Relaxed crystal structures

AuTeI (P21/c), relaxed in HSE06+D3:
{"group": "P2_1/c", "cell": {"a": 6.887, "b": 7.462, "c": 7.328, "beta": 105.2}, "sites": [["Au", "4e", 0.0256, 0.141, 0.2655], ["Te", "4e", 0.1911, 0.6283, 0.9865], ["I", "4e", 0.3295, 0.0937, 0.1072]]}

KAuS (Cmcm), relaxed in HSE06+D3:
{"group": "Cmcm", "cell": {"a": 6.145, "b": 7.748, "c": 6.38}, "sites": [["K", "4c", 0, 0.6251, 0.25], ["Au", "4a", 0, 0, 0], ["S", "4c", 0, 0.2158, 0.25]]}

LiAuS (Cmme), relaxed in HSE06+D3:
{"group": "Cmme", "cell": {"a": 6.106, "b": 6.626, "c": 5.252}, "sites": [["Li", "4a", 0.25, 0, 0], ["Au", "4f", 0.25, 0.25, 0.5], ["S", "4g", 0, 0.25, 0.1688]]}

KAuSe (Cmcm), relaxed in HSE06+D3:
{"group": "Cmcm", "cell": {"a": 6.301, "b": 8.009, "c": 6.498}, "sites": [["K", "4c", 0, 0.6329, 0.25], ["Au", "4a", 0, 0, 0], ["Se", "4c", 0, 0.2251, 0.25]]}

CuAuS (Cmme), relaxed in HSE06+D3:
{"group": "Cmme", "cell": {"a": 5.626, "b": 6.453, "c": 5.742}, "sites": [["Cu", "4a", 0.25, 0, 0], ["Au", "4f", 0.25, 0.25, 0.5], ["S", "4g", 0, 0.25, 0.1756]]}

LiAuS (Cmcm), relaxed in HSE06+D3:
{"group": "Cmcm", "cell": {"a": 4.464, "b": 6.45, "c": 7.607}, "sites": [["Li", "4c", 0, 0.5777, 0.25], ["Au", "4a", 0, 0, 0], ["S", "4c", 0, 0.203, 0.25]]}

AgAuS (Cmcm), relaxed in HSE06+D3:
{"group": "Cmcm", "cell": {"a": 4.841, "b": 6.778, "c": 7.209}, "sites": [["Ag", "4c", 0, 0.6135, 0.25], ["Au", "4a", 0, 0, 0], ["S", "4c", 0, 0.2139, 0.25]]}

AuSeBr (P21/m), relaxed in HSE06+D3:
{"group": "P2_1/m", "cell": {"a": 6.078, "b": 3.614, "c": 6.755, "beta": 101.47}, "sites": [["Se", "2e", -0.0914, 0.25, 0.0823], ["Au", "2e", 0.1594, 0.25, 0.4031], ["Br", "2e", 0.4096, 0.25, 0.7333]]}

AuSeCl (P21/m), relaxed in HSE06+D3:
{"group": "P2_1/m", "cell": {"a": 5.9, "b": 3.517, "c": 6.721, "beta": 102.29}, "sites": [["Se", "2e", -0.0935, 0.25, 0.0835], ["Au", "2e", 0.1663, 0.25, 0.4065], ["Cl", "2e", 0.4055, 0.25, 0.7284]]}

AuSCl (P21/m), relaxed in HSE06+D3:
{"group": "P2_1/m", "cell": {"a": 5.924, "b": 3.269, "c": 6.572, "beta": 104.06}, "sites": [["S", "2e", -0.0742, 0.25, 0.0783], ["Au", "2e", 0.1705, 0.25, 0.4007], ["Cl", "2e", 0.3995, 0.25, 0.7382]]}

NaAuTe (P63/mmc), relaxed in HSE06+D3:
{"group": "P6_3/mmc", "cell": {"a": 4.615, "c": 7.701}, "sites": [["Na", "2a", 0, 0, 0], ["Au", "2c", "1/3", "2/3", 0.25], ["Te", "2d", "1/3", "2/3", 0.75]]}
